Relaxed structures: amorphous SiO2/HfO2 with an oxide layer of 75% Dy and 25% Mg

Each slab has the added oxide between SiO2 below and HfO2 above. Learned potentials melted, quenched and relaxed it. DFT then relaxed only its middle, for up to 12 steps.

A slab (Dy6Hf24Mg2O107Si24), relaxed in r2SCAN:
163
Lattice="10.5 0 0 0 10.5 0 0 0 29" pbc="T T F"
O 7.549 8.555 5.216
O 9.002 6.321 5.398
O 10.416 8.448 5.353
O 5.518 10.246 5.561
O 6.22 2.295 5.748
Si 8.935 7.883 5.758
O 3.552 1.296 5.858
O 8.865 1.651 5.941
O 2.024 6.709 6.01
O 2.268 9.375 5.97
O 0.997 1.225 6.086
Si 5.123 1.172 6.238
O 8.237 4.099 6.207
O 0.493 4.634 6.156
Si 1.264 8.144 6.257
Si 6.49 9.203 6.295
Si 9.44 5.14 6.426
Si 2.34 0.419 6.492
Si 7.66 2.62 6.46
Si 10.136 1.412 6.911
Si 1.809 5.321 6.877
O 3.163 4.462 7.179
O 5.609 8.139 7.151
O 7.305 10.165 7.344
O 8.773 8.165 7.366
O 9.89 0.076 7.79
O 0.75 8.021 7.806
O 5.156 1.197 7.876
O 10.246 2.674 7.94
O 9.471 5.821 7.904
O 2.434 0.303 8.102
O 7.465 2.416 8.064
Si 8.641 9.618 8.068
O 1.423 5.681 8.43
O 5.323 3.706 8.576
Si 4.047 4.688 8.571
O 4.529 6.225 8.582
Si 0.167 6.698 8.602
Si 5.025 7.752 8.627
Si 6.013 2.256 8.773
O 3.753 8.69 9.043
Si 2.903 10.003 9.415
Si 10.202 2.811 9.592
O 8.313 9.515 9.623
O 6.23 7.864 9.726
O 1.303 2.766 9.98
O 9.719 4.324 10.042
O 3.35 4.365 10.011
O 10.364 6.862 10.162
O 3.856 0.422 10.33
O 6.045 1.816 10.316
O 1.624 9.582 10.329
O 9.409 1.811 10.499
Si 7.2 8.845 10.581
Si 2.193 3.711 10.91
Si 10.254 5.466 11.028
Si 5.224 0.688 11.137
O 6.197 9.911 11.286
O 1.264 4.935 11.574
O 8.166 8.124 11.678
Si 1.069 9.72 11.835
O 9.964 10.145 11.965
O 2.694 2.85 12.189
O 9.481 5.762 12.382
O 0.629 8.205 12.451
Si 9.485 8.615 12.501
O 2.057 0.229 12.631
O 4.661 1.203 12.59
Dy 9.172 1.862 12.703
O 7.504 3.124 12.926
Si 3.051 1.492 13.044
Mg 7.945 4.953 13.457
O 7.609 0.528 13.731
O 10.212 3.338 13.95
Dy 0.667 5.238 13.972
O 8.998 8.675 14.034
O 6.192 5.29 14.195
Dy 6.145 2.33 14.362
O 3.072 1.756 14.595
Si 8.637 10.195 14.647
O 9.968 0.586 14.773
O 9.22 5.476 14.992
O 3.177 6.264 15.515
O 5.415 0.563 15.559
Hf 5.248 5.953 15.716
O 1.192 4.267 15.861
O 7.631 2.928 15.969
Hf 9.678 3.572 16.031
O 6.348 7.721 15.976
O 8.204 9.817 16.156
O 4.72 4.013 16.26
Dy 8.516 6.839 16.535
Hf 6.194 9.601 16.626
Mg 10.149 0.247 16.748
Dy 3.391 0.973 16.655
Hf 2.79 4.609 16.977
O 0.078 7.356 17.181
Dy 2.443 7.757 17.189
O 1.5 10.024 17.176
O 6.728 5.403 17.297
O 4.249 9.417 17.328
O 10.185 2.148 17.371
Hf 6.525 3.325 17.616
O 9.429 4.885 17.581
O 5.153 1.904 17.831
O 4.354 6.365 17.802
O 2.765 2.908 17.994
O 1.843 5.819 18.26
O 9.58 9.898 18.462
O 6.722 9.624 18.565
O 8.114 7.12 18.845
O 7.842 2.757 18.935
Hf 10.468 6.148 18.875
Hf 5.845 6.126 19.018
O 2.929 0.588 19.233
O 2.666 8.51 19.247
Hf 1.136 9.834 19.181
Hf 9.743 2.651 19.309
Hf 4.453 9.553 19.411
Hf 4.038 2.302 19.48
O 5.379 4.211 19.559
Hf 8.375 8.96 19.585
O 0.122 4.322 19.908
O 0.031 7.998 19.916
O 0.274 1.02 19.985
O 5.48 7.85 19.974
O 5.304 0.816 20.057
O 4.081 2.595 21.575
O 9.333 2.598 21.565
O 4.082 6.092 21.574
O 9.334 6.091 21.564
O 4.086 9.592 21.573
O 9.337 9.59 21.564
O 1.361 2.587 21.766
O 6.608 2.591 21.77
O 1.361 6.087 21.768
O 6.61 6.089 21.77
O 1.363 9.587 21.763
O 6.611 9.589 21.765
Hf 0.251 0.836 22.048
Hf 0.25 7.836 22.049
Hf 5.498 0.839 22.058
Hf 0.247 4.337 22.051
Hf 5.496 4.341 22.06
Hf 5.499 7.84 22.058
Hf 2.832 2.586 23.159
Hf 8.086 2.59 23.152
Hf 2.833 6.086 23.159
Hf 8.087 6.088 23.153
Hf 2.833 9.586 23.156
Hf 8.087 9.588 23.15
O 4.129 0.84 23.53
O 9.381 0.842 23.518
O 4.126 4.341 23.533
O 9.379 4.342 23.526
O 4.128 7.839 23.529
O 9.381 7.838 23.521
O 1.686 0.835 23.58
O 6.941 0.839 23.579
O 1.685 4.334 23.581
O 6.939 4.339 23.583
O 1.686 7.838 23.58
O 6.94 7.841 23.581

A slab (Dy6Hf24Mg2O107Si24), relaxed in r2SCAN:
163
Lattice="10.5 0 0 0 10.5 0 0 0 29" pbc="T T F"
O 5.884 4.93 5.475
O 6.747 2.186 5.562
O 7.482 9.965 5.628
O 4.007 6.961 5.76
O 6.456 7.503 5.773
O 4.28 2.982 5.924
O 2.395 1.121 6.044
O 2.08 8.963 5.968
Si 5.82 3.424 6.131
O 1.711 3.65 6.128
O 1.597 6.34 6.097
Si 5.43 6.338 6.203
Si 7.099 0.85 6.428
Si 2.645 7.499 6.449
Si 7.484 8.54 6.439
O 9.919 5.189 6.547
O 8.898 7.745 6.486
Si 2.865 2.581 6.564
Si 1.023 4.974 6.739
Si 1.762 10.338 6.798
O 0.201 0.15 7.128
O 5.765 0.5 7.328
O 8.332 1.097 7.448
Si 9.241 6.435 7.376
O 6.34 3.605 7.672
O 5.428 6.012 7.818
O 7.07 8.876 7.988
O 7.943 5.783 8.068
O 2.886 7.628 8.054
O 3.097 2.569 8.164
O 2.472 10.2 8.242
Si 9.657 0.679 8.258
O 1.308 4.886 8.341
Si 6.574 5.019 8.455
O 10.321 6.966 8.498
Si 6.027 9.979 8.578
Si 3.154 8.936 8.976
O 10.076 2.051 9.052
O 4.735 9.194 9.106
Si 2.405 3.817 9.178
O 9.616 9.77 9.176
O 6.722 0.417 9.667
Si 9.788 8.199 9.659
O 6.616 4.73 10.035
O 3.685 4.049 10.105
O 1.284 3.413 10.297
O 8.357 7.867 10.444
Si 10.319 2.813 10.452
O 2.71 8.741 10.475
O 8.991 3.738 10.621
O 0.255 8.199 10.976
Si 6.5 0.798 11.21
Mg 4.261 2.556 11.223
Si 7.459 3.914 11.162
O 6.601 2.453 11.281
O 5.868 8.092 11.409
O 4.969 0.529 11.644
Si 7.378 8.448 11.615
O 10.479 1.996 11.836
O 7.534 10.144 11.839
Dy 4.053 8.939 12.031
Si 1.077 8.33 12.354
O 7.52 4.724 12.531
O 2.167 7.113 12.491
O 1.894 9.674 12.787
O 3.289 2.254 12.932
O 8.383 1.752 13.249
O 7.826 8.055 13.152
Si 9.855 2.349 13.32
O 2.693 4.805 13.582
O 10.495 8.091 13.601
Dy 8.753 6.039 13.662
O 10.047 3.9 13.835
Si 2.869 6.424 13.795
Dy 8.785 10.222 13.77
O 4.307 7.147 13.885
Si 3.474 3.434 13.991
O 0.168 1.283 14.291
O 4.962 3.86 14.33
Dy 2.224 0.629 14.369
O 6.791 10.353 14.866
O 7.039 6.086 14.978
O 1.921 6.57 15.119
Dy 5.996 8.092 15.079
O 4.176 9.612 15.207
O 2.665 2.844 15.326
O 7.257 2.523 15.447
Hf 6.433 4.305 15.589
Dy 0.772 4.405 15.586
Hf 0.4 8.002 15.693
O 9.278 9.329 15.678
Si 6.531 1.147 15.82
O 9.847 6.163 15.77
O 1.642 9.554 15.858
O 5.02 1.547 16.311
O 4.806 7.618 17.003
Hf 3.432 9.362 16.953
O 4.941 4.454 17.068
O 7.223 0.634 17.259
Hf 3.608 2.649 17.29
O 7.506 4.62 17.329
O 7.402 7.948 17.28
O 2.676 0.841 17.427
O 0.078 3.448 17.412
O 2.416 4.471 17.378
O 2.268 7.622 17.45
Mg 8.704 6.204 17.596
Hf 8.672 9.645 17.555
Hf 3.652 6.068 17.731
O 10.125 8.196 17.721
O 9.97 0.415 18.354
O 4.949 9.72 18.545
O 10.296 5.934 18.848
Hf 6.139 7.878 18.833
Hf 1.244 0.772 18.906
O 4.888 2.531 18.854
Hf 0.959 4.311 18.871
Hf 6.354 4.353 18.891
Hf 6.132 0.923 18.984
Hf 0.984 7.583 19.014
O 4.992 6.1 19.141
O 2.097 2.589 19.364
O 7.363 2.581 19.449
O 2.319 6.013 19.42
O 7.467 6.15 19.413
O 1.982 9.485 19.38
O 7.465 9.568 19.394
O 1.02 0.825 21.055
O 6.272 0.822 21.058
O 1.017 4.312 21.066
O 6.268 4.311 21.059
O 1.019 7.811 21.055
O 6.27 7.812 21.053
O 3.545 0.815 21.246
O 3.541 7.809 21.244
O 8.795 0.818 21.254
O 3.542 4.311 21.26
O 8.793 4.315 21.263
O 8.792 7.816 21.251
Hf 2.425 2.562 21.545
Hf 7.677 2.566 21.547
Hf 2.425 6.059 21.545
Hf 7.677 6.064 21.542
Hf 2.429 9.562 21.532
Hf 7.68 9.566 21.541
Hf 5.011 0.811 22.637
Hf 10.264 0.816 22.64
Hf 5.012 4.31 22.642
Hf 10.261 4.314 22.649
Hf 5.01 7.809 22.632
Hf 10.261 7.815 22.638
O 1.053 2.562 23.019
O 6.301 2.564 23.017
O 1.052 6.066 23.016
O 6.301 6.063 23.009
O 1.053 9.566 23
O 6.301 9.563 23.004
O 3.862 2.558 23.071
O 9.113 2.564 23.076
O 3.863 6.065 23.068
O 9.111 6.07 23.07
O 3.862 9.56 23.058
O 9.114 9.565 23.069

A slab (Dy6Hf24Mg2O107Si24), relaxed in r2SCAN:
163
Lattice="10.5 0 0 0 10.5 0 0 0 29" pbc="T T F"
O 0.84 8.941 5.241
O 9.098 7.178 5.483
O 3.725 9.862 5.504
O 5.346 7.885 5.56
O 8.989 4.465 5.745
O 6.382 10.398 5.695
O 1.665 0.791 5.808
O 8.192 1.866 5.901
O 4.191 5.452 5.936
Si 2.143 9.735 5.945
O 2.261 3.598 5.972
O 6.791 5.821 5.961
Si 9.937 8.491 6.02
Si 5.168 9.394 6.128
O 8.937 9.77 6.109
Si 8.383 5.905 6.23
Si 7.77 0.373 6.409
Si 5.375 6.476 6.359
Si 1.586 2.216 6.57
Si 9.028 3.075 6.597
O 0.037 2.566 6.776
Si 2.922 4.879 6.764
O 1.899 6.135 7.003
O 2.336 8.826 7.306
O 10.449 7.977 7.474
Si 1.474 7.513 7.783
O 5.347 9.317 7.756
O 8.534 5.994 7.855
O 7.542 0.557 8.004
O 2.355 1.893 7.956
O 5.153 6.781 7.956
O 8.458 3.424 8.095
O 3.437 4.273 8.195
Si 5.214 8.133 8.871
Si 2.932 2.97 9.01
Si 8.52 4.809 8.965
O 1.592 6.941 9.279
Si 7.204 10.165 9.4
O 6.702 8.569 9.484
O 7.061 5.098 9.641
O 4.232 2.412 9.781
O 6.011 0.529 10.072
O 1.768 3.322 10.058
O 9.634 4.817 10.089
O 4.127 8.386 10.074
O 0.752 8.96 10.505
O 8.456 10.114 10.465
Si 5.431 1.868 10.718
Si 1.146 7.386 10.74
O 6.577 2.992 11.006
Si 6.754 4.6 11.128
O 0.913 1.153 11.305
Si 1.283 2.73 11.477
O 10.495 6.574 11.523
Si 3.538 8.525 11.63
O 2.464 7.289 11.72
Si 0.939 10.094 11.653
Si 9.712 5.011 11.784
O 5.473 5.275 11.841
O 10.466 3.525 11.98
Si 8.408 9.638 12.041
O 8.045 5.023 12.071
O 2.532 9.799 12.083
O 4.848 1.618 12.192
O 8.116 8.067 12.392
O 2.342 3.1 12.631
O 10.086 9.737 12.591
O 4.742 8.56 12.709
O 7.349 10.466 12.896
Dy 4.457 3.672 13.309
Dy 6.212 6.847 13.321
O 10.046 5.311 13.492
Dy 5.295 0.166 13.724
Dy 9.765 7.432 13.772
Mg 1.201 4.24 13.853
O 6.157 4.828 14.413
O 3.078 5.089 14.366
O 4.161 1.959 14.628
O 7.84 6.945 14.751
O 2.179 7.817 15.243
O 1.396 0.052 15.406
O 6.768 0.386 15.418
Hf 7.854 5.002 15.444
O 8.191 2.951 15.489
O 1.341 3.254 15.507
O 5.078 7.188 15.584
Hf 2.557 1.738 15.743
O 9.899 8.346 15.791
Mg 8.18 9.326 15.813
O 3.839 9.949 15.797
Hf 3.296 6.249 15.863
Si 2.342 9.314 15.854
Si 7.76 1.524 16.084
O 9.781 5.567 16.166
O 9.081 0.594 16.448
O 3.745 1.874 17.319
O 7.115 5.565 17.267
O 1.735 5.726 17.277
Hf 0.078 7.109 17.269
O 6.86 1.778 17.444
Dy 0.272 3.892 17.37
O 7.025 8.912 17.383
O 1.739 9.062 17.418
Hf 5.773 7.194 17.487
Dy 5.217 0.168 17.578
O 1.183 1.769 17.658
Hf 0.102 0.056 17.813
O 4.219 5.908 17.756
O 4.464 8.539 18.258
O 9.75 8.675 18.386
O 8.943 3.466 18.488
O 9.73 6.025 18.721
O 9.135 0.477 19.127
Hf 2.771 2.038 19.112
Hf 7.976 5.257 19.117
Hf 7.773 2.027 19.204
Hf 2.781 5.299 19.16
Hf 7.979 9.125 19.19
O 3.861 0.317 19.334
Hf 2.795 9.069 19.253
O 3.852 3.666 19.38
O 1.341 3.824 19.452
O 6.929 7.185 19.471
O 1.317 0.057 19.604
O 6.645 0.161 19.604
O 1.885 7.218 19.611
O 6.736 3.709 19.727
O 2.63 1.945 21.292
O 7.879 1.956 21.284
O 7.882 5.442 21.284
O 2.632 5.451 21.291
O 2.628 8.947 21.291
O 7.876 8.944 21.283
O 0.104 1.949 21.478
O 5.352 1.949 21.478
O 5.355 5.448 21.476
O 0.107 5.45 21.483
O 0.102 8.949 21.478
O 5.351 8.949 21.479
Hf 1.222 0.199 21.774
Hf 6.468 0.199 21.767
Hf 1.224 3.699 21.774
Hf 6.475 3.699 21.769
Hf 1.223 7.2 21.776
Hf 6.471 7.199 21.766
Hf 3.89 1.947 22.874
Hf 9.137 1.948 22.868
Hf 3.892 5.447 22.872
Hf 9.136 5.446 22.87
Hf 3.886 8.947 22.875
Hf 9.135 8.947 22.867
O 2.595 0.197 23.246
O 7.845 0.2 23.232
O 2.601 3.7 23.244
O 7.848 3.701 23.245
O 2.598 7.2 23.247
O 7.846 7.196 23.236
O 5.038 0.198 23.299
O 10.285 0.198 23.296
O 5.042 3.698 23.297
O 10.289 3.697 23.298
O 5.04 7.197 23.295
O 10.287 7.2 23.299

A slab (Dy6Hf24Mg2O107Si24), relaxed in r2SCAN:
163
Lattice="10.5 0 0 0 10.5 0 0 0 29" pbc="T T F"
O 9.739 0.756 5.174
O 1.187 9.284 5.304
O 9.006 8.667 5.502
O 8.738 3.546 5.601
O 8.251 6.157 5.585
Si 10.173 9.781 5.76
O 3.973 8.956 5.903
O 6.047 0.08 6.019
O 2.245 6.961 5.961
Si 9.345 2.083 6.085
O 5.645 2.652 6.11
O 3.972 4.904 6.11
O 6.487 8.022 6.172
Si 2.411 8.58 6.175
Si 8.047 7.609 6.299
Si 8.325 4.835 6.522
O 3.032 2.526 6.628
Si 5.438 9.182 6.578
Si 4.377 3.445 6.742
Si 6.451 1.424 6.823
O 0.265 2.458 6.751
O 8.058 1.578 6.945
Si 2.793 5.747 6.889
Si 1.647 2.975 7.383
O 1.712 4.614 7.361
O 6.914 4.845 7.369
O 10.213 9.863 7.381
O 9.506 5.06 7.635
O 2.159 9.079 7.711
O 8.411 7.379 7.908
O 3.34 6.514 8.202
O 5.422 9.258 8.222
O 4.755 3.789 8.302
O 0.404 7.352 8.305
Si 0.667 8.96 8.325
O 5.941 1.275 8.355
Si 9.608 6.411 8.533
O 1.731 2.239 8.812
Si 6.05 4.673 8.75
Si 6.024 10.372 9.278
O 5.547 6.053 9.492
Si 4.014 6.638 9.64
O 0.595 9.585 9.773
O 7.172 4.146 9.851
O 7.411 9.911 9.88
O 9.659 3.128 10.019
O 9.331 5.851 10.018
Si 0.776 2.74 10.111
O 3.833 8.149 10.085
O 4.876 0.007 10.461
Si 8.684 4.381 10.48
O 1.328 4.17 10.609
O 3.396 5.73 10.823
O 0.847 1.446 11.113
Si 1.009 10.288 11.149
Si 4.014 9.348 11.165
Mg 8.324 9.318 11.479
O 2.515 9.901 11.569
Si 2.183 5.066 11.662
O 8.495 4.659 12.073
O 10.359 9.842 12.164
O 8.228 7.533 12.422
O 1.378 6.199 12.508
O 4.601 8.641 12.486
O 7.835 0.295 12.605
Dy 6.693 6.042 12.634
O 2.824 3.969 12.65
Dy 9.797 1.151 13.371
Dy 9.733 6.299 13.357
O 5.473 1.17 13.552
O 0.486 2.977 13.681
Si 6.974 0.65 13.903
Si 2.022 3.329 13.935
O 4.889 6.068 13.851
Dy 3.431 7.569 13.871
O 2.927 2 14.22
O 7.969 1.83 14.564
O 7.824 5.839 14.565
Si 4.465 1.777 14.686
O 9.782 10.079 14.901
O 2.231 4.471 15.073
O 6.996 9.994 15.068
O 5.144 3.161 15.18
Mg 4.211 4.898 15.393
O 2.37 9.268 15.389
O 0.337 7 15.457
O 4.755 8.419 15.484
O 4.34 0.624 15.81
Dy 7.16 3.821 15.901
Dy 6.75 7.496 15.944
Hf 0.48 9.014 16.065
Si 3.848 9.621 16.105
Hf 8.349 0.232 16.474
O 5.813 5.544 16.458
Hf 1.349 5.557 16.684
O 3.225 6.136 16.722
O 7.494 1.994 17.01
O 8.274 8.71 17.069
O 10.357 0.313 17.152
O 0.611 3.821 17.297
O 3.803 9.549 17.685
O 4.112 3.838 17.953
O 0.801 8.684 17.998
O 7.66 4.175 18.079
Hf 4.736 5.698 18.216
O 6.594 7.08 18.383
O 7.762 0.205 18.524
O 0.884 5.973 18.643
Hf 0.514 0.369 19.038
Hf 7.561 2.175 19.001
O 1.991 1.788 19.118
O 3.657 7.011 19.221
Hf 7.709 8.819 19.163
O 9.767 1.95 19.318
Hf 0.571 3.648 19.256
O 5.674 1.998 19.491
Hf 3.786 2.727 19.495
Hf 7.684 5.565 19.457
O 8.999 7.164 19.473
Hf 3.983 8.845 19.494
Hf 0.426 7.635 19.602
O 5.816 4.948 19.944
O 5.884 9.384 19.94
O 9.615 9.566 19.941
O 2.397 4.21 20.02
O 9.366 4.539 20.023
O 2.142 9.579 19.992
O 0.58 3.108 21.598
O 4.105 3.108 21.6
O 7.593 3.106 21.603
O 0.595 8.358 21.596
O 4.115 8.36 21.593
O 7.605 8.357 21.598
O 0.596 0.386 21.789
O 4.1 0.387 21.787
O 7.599 0.387 21.796
O 0.597 5.634 21.796
O 4.103 5.635 21.797
O 7.599 5.636 21.802
Hf 2.348 4.527 22.08
Hf 5.851 4.522 22.089
Hf 9.345 4.521 22.086
Hf 2.349 9.777 22.073
Hf 5.851 9.773 22.077
Hf 9.347 9.772 22.079
Hf 0.592 1.859 23.181
Hf 4.097 1.858 23.181
Hf 7.595 1.859 23.188
Hf 0.601 7.111 23.182
Hf 4.106 7.113 23.181
Hf 7.603 7.113 23.188
O 2.339 3.158 23.548
O 2.356 8.411 23.545
O 2.346 0.718 23.599
O 5.842 0.713 23.604
O 9.348 0.713 23.606
O 5.845 3.155 23.566
O 9.338 3.156 23.564
O 2.352 5.971 23.605
O 5.85 5.967 23.613
O 9.354 5.965 23.61
O 5.856 8.409 23.556
O 9.352 8.408 23.559

A slab (Dy6Hf24Mg2O107Si24), relaxed in r2SCAN:
163
Lattice="10.5 0 0 0 10.5 0 0 0 29" pbc="T T F"
O 8.508 2.124 5.391
O 2.84 7.321 5.441
O 8 7.351 5.402
O 0.157 7.94 5.359
O 0.565 1.267 5.546
O 5.884 2.443 5.631
O 5.411 6.386 5.606
O 2.162 9.77 5.556
O 3.276 1.653 5.762
O 7.429 4.682 5.76
O 9.048 9.944 5.757
Si 1.643 8.293 5.938
Si 9.534 1 6.024
Si 9.2 8.319 6.008
Si 7.337 3.072 6.065
Si 6.974 6.236 6.078
Si 1.981 0.748 6.171
Si 3.934 6.487 6.301
O 3.195 5.057 6.526
Si 4.66 1.943 6.581
O 4.979 0.571 7.396
O 1.437 8.235 7.535
O 9.583 1.3 7.628
O 9.196 7.953 7.611
O 7.467 2.858 7.673
O 4.41 3.12 7.67
O 7.012 6.582 7.679
O 4.149 7.168 7.742
O 1.915 0.639 7.816
Si 3.121 4.091 7.814
O 1.792 3.168 7.946
O 7.395 0.229 8.243
Si 8.22 1.629 8.431
Si 5.835 0.018 8.649
Si 8.152 7.243 8.639
O 5.631 8.932 8.831
Si 1.863 1.843 8.908
Si 4.437 7.918 9.112
Si 1.623 8.382 9.096
O 3.303 4.93 9.177
O 8.894 6.003 9.421
O 3.13 8.795 9.516
O 1.325 6.902 9.708
O 0.517 1.613 9.77
O 3.041 1.942 9.945
O 0.642 9.373 9.947
O 5.597 0.804 10.024
O 8.143 1.977 9.975
O 7.814 8.184 9.965
O 4.737 6.835 10.279
O 9.998 3.829 10.359
Si 3.981 5.398 10.569
Si 9.325 5.219 10.754
Si 0.173 2.52 11.035
O 4.938 4.323 11.214
Dy 4.613 2.215 11.263
Si 1.396 6.556 11.284
Si 8.02 1.343 11.433
Si 7.928 8.721 11.483
O 2.72 5.722 11.61
Si 0.549 9.29 11.553
O 7.548 10.317 11.637
O 8.039 4.928 11.72
O 10.437 5.988 11.688
O 9.559 1.573 11.913
O 9.533 8.809 11.954
O 1.243 2.817 12.144
O 1.514 8.012 12.086
O 7.146 2.422 12.326
O 1.045 10.416 12.543
O 7.337 7.902 12.741
Si 7.819 3.843 12.902
O 4.621 1.973 13.537
O 9.193 3.561 13.715
Dy 0.363 1.82 13.868
O 6.801 4.47 14.03
Mg 6.628 6.523 14.098
Dy 2.252 9.244 14.091
O 2.579 3.489 14.348
Dy 9.082 8.688 14.305
O 2.339 0.876 14.646
Si 3.39 2.087 14.57
O 9.489 0.323 14.816
Mg 5.889 2.841 14.932
O 0.587 8.381 15.044
O 3.966 8.389 14.958
O 8.281 6.741 15.285
Dy 8.775 4.422 15.698
O 7.527 2.324 15.787
Hf 1.766 4.534 15.814
O 7.533 9.338 15.791
O 0.144 5.581 15.855
O 4.203 2.269 15.989
O 0.451 2.868 15.955
O 5.808 6.574 15.967
Hf 8.278 0.641 16.365
O 2.654 6.192 16.48
Hf 4.151 7.546 16.654
Hf 7.373 7.589 16.912
Dy 0.734 7.478 17.02
O 2.545 8.756 17.516
O 5.601 3.645 17.709
O 2.281 3.802 17.669
O 9.348 3.764 17.736
O 9.256 8.336 17.678
O 5.692 8.477 17.715
O 9.865 0.772 17.82
Hf 0.469 2.447 17.932
Hf 3.994 2.439 18.015
O 7.472 0.221 18.285
O 7.606 6.005 18.349
O 2.107 1.296 18.377
O 4.543 0.701 18.722
O 4.146 6.06 18.835
O 0.642 6.048 18.875
Hf 5.917 4.903 19.117
Hf 9.217 9.731 19.105
Hf 2.517 9.94 19.113
Hf 9.277 4.966 19.247
Hf 5.887 9.793 19.204
Hf 2.439 5.14 19.27
O 0.655 9.177 19.611
O 0.518 3.556 19.707
O 3.976 3.611 19.728
O 7.593 3.87 19.802
O 7.591 8.725 19.798
O 4.085 8.887 19.802
O 2.342 4.842 21.356
O 5.839 4.849 21.354
O 9.341 4.843 21.352
O 2.343 10.091 21.355
O 5.84 10.098 21.352
O 9.337 10.094 21.353
O 2.34 2.313 21.548
O 5.839 2.321 21.546
O 9.341 2.316 21.548
O 2.34 7.563 21.549
O 9.34 7.566 21.543
O 5.84 7.571 21.553
Hf 0.591 3.43 21.838
Hf 4.089 3.434 21.837
Hf 7.59 3.434 21.835
Hf 0.591 8.68 21.835
Hf 4.088 8.683 21.84
Hf 7.591 8.685 21.836
Hf 2.339 0.844 22.94
Hf 5.839 0.848 22.936
Hf 9.338 0.845 22.938
Hf 2.339 6.094 22.941
Hf 5.839 6.097 22.941
Hf 9.339 6.096 22.935
O 0.59 4.8 23.309
O 4.091 4.801 23.312
O 7.59 4.802 23.309
O 0.588 10.05 23.306
O 4.091 10.052 23.313
O 7.59 10.052 23.311
O 0.59 1.991 23.367
O 4.089 1.993 23.364
O 7.588 1.995 23.361
O 0.587 7.242 23.364
O 4.088 7.243 23.368
O 7.593 7.245 23.363

A slab (Dy6Hf24Mg2O107Si24), relaxed in r2SCAN:
163
Lattice="10.5 0 0 0 10.5 0 0 0 29" pbc="T T F"
O 2.934 7.616 5.069
O 2.021 5.082 5.223
O 2.283 10.496 5.437
O 10.009 3.853 5.588
O 4.697 5.555 5.627
O 1.854 2.555 5.842
O 7.084 4.106 5.843
Si 3.159 6.142 5.753
Si 1.091 3.98 6.021
Si 2.674 8.983 5.951
O 6.705 0.15 6.201
Si 2.622 1.268 6.421
O 4.266 1.364 6.409
Si 8.585 3.684 6.434
O 9.384 10.019 6.398
Si 6.032 5.204 6.517
O 4.204 9.258 6.528
Si 5.177 0.056 6.808
O 8.49 2.088 6.778
O 6.965 6.523 6.771
O 1.292 8.655 6.782
Si 8.154 0.487 6.929
O 9.471 7.399 7.001
Si 10.236 8.835 7.194
O 2.877 6.383 7.34
O 1.141 4.42 7.587
O 8.774 4.814 7.615
Si 8.352 6.4 7.633
O 2.164 1.002 7.981
O 5.543 4.683 7.991
Si 2.068 5.465 8.403
O 5.476 10.496 8.371
O 8.065 0.122 8.507
O 10.206 9.215 8.774
O 3.212 4.71 9.229
O 8.086 6.742 9.165
Si 4.801 4.895 9.407
O 1.097 6.284 9.38
Si 2.416 1.353 9.54
Si 9.047 9.993 9.63
Si 5.345 0.495 9.9
O 3.974 1.395 9.881
O 1.667 2.715 9.946
O 5.027 6.329 10.177
O 5.237 3.763 10.449
O 6.583 1.36 10.455
O 1.812 0.208 10.595
O 9.726 0.541 10.647
O 8.213 8.904 10.553
Si 8.377 7.254 10.65
O 5.134 9.721 10.862
Si 0.834 6.278 11.007
O 9.8 6.806 11.211
Si 1.589 3.301 11.481
O 0.822 4.715 11.521
O 7.153 6.765 11.589
Dy 3.149 8.972 11.588
Si 0.508 0.566 11.659
Si 5.553 6.453 11.735
O 1.95 7.204 11.663
Si 6.882 1.813 12.034
Si 4.689 3.653 11.99
O 3.08 3.486 12.069
O 0.783 2.082 12.229
O 7.981 2.939 12.188
Mg 6.718 9.165 12.179
O 4.96 7.747 12.501
O 5.359 2.32 12.588
O 5.135 5.127 12.578
O 7.161 0.448 12.831
O 0.56 9.922 12.751
O 8.161 8.54 13.406
O 3.153 9.625 13.581
Dy 8.622 3.7 14.139
O 0.027 7.365 14.29
Si 8.87 7.478 14.418
Mg 4.418 8.23 14.396
O 8.145 6.025 14.549
Hf 1.293 9.163 14.595
O 6.546 3.809 14.676
Dy 7.893 10.382 14.893
Dy 3.775 0.892 14.993
O 5.677 9.949 15.011
O 9.047 1.732 15.11
O 3.084 2.997 15.068
O 0.067 4.184 15.266
O 1.615 0.495 15.367
O 2.682 7.859 15.403
O 5.713 7.342 15.534
Hf 6.31 5.363 15.731
O 8.765 8.359 15.792
Dy 0.978 6.028 15.974
Dy 0.293 2.254 16.273
Si 3.487 3.424 16.561
O 4.361 4.83 16.626
O 0.707 8.714 16.615
Hf 5.799 8.94 16.838
O 3.967 9.862 16.846
O 4.283 2.024 17.018
O 7.508 4.826 17.118
O 7.478 9.859 17.158
O 2.174 3.562 17.538
Hf 2.488 8.602 17.514
Hf 9.309 8.792 17.73
O 10.313 6.444 17.752
O 2.351 6.579 17.817
O 9.965 0.212 18.058
O 10.087 3.535 18.092
O 5.249 7.292 18.153
Hf 8.861 5.162 18.455
O 8.049 7.255 18.54
O 2.157 10.346 18.468
Hf 3.896 0.834 18.571
Hf 4.141 5.665 18.7
O 5.142 4.003 18.965
O 5.347 9.866 19.016
O 0.21 8.584 19.364
Hf 1.004 3.478 19.545
Hf 1.139 6.833 19.622
Hf 0.553 0.173 19.724
Hf 6.523 7.827 19.715
O 2.297 1.842 19.796
O 2.943 8.102 19.803
O 2.531 5.118 19.867
O 7.772 4.658 20.1
O 10.363 5.244 20.144
O 7.684 9.379 20.116
O 4.775 1.63 20.173
O 10.226 1.934 20.297
Hf 5.977 3.795 20.708
O 5.034 5.895 20.696
Hf 6.069 0.15 20.866
O 7.056 2.072 21.009
O 7.528 7.002 21.28
O 5.5 8.508 21.476
O 1.973 10.317 21.474
O 1.608 3.673 21.599
O 1.827 6.932 21.614
O 9.984 10.292 21.598
Hf 3.185 1.681 21.736
Hf 8.79 1.538 21.888
O 4.233 3.499 21.889
Hf 3.127 5.293 21.913
Hf 8.823 5.36 21.854
O 9.87 7.151 21.852
Hf 3.416 8.717 21.923
O 9.479 3.456 22.093
O 4.412 0.141 22.161
Hf 8.486 8.66 22.259
O 7.483 10.454 22.257
O 6.914 4.873 22.633
Hf 6.041 6.737 22.712
O 4.046 6.884 22.974
Hf 0.792 10.39 23.187
Hf 0.616 3.505 23.293
Hf 0.73 7.043 23.313
O 2.004 1.722 23.399
O 10 1.54 23.581
O 1.996 5.148 23.622
O 10.02 5.331 23.634
O 2.085 8.768 23.553
O 7.316 7.864 23.664
O 10.058 8.801 23.738
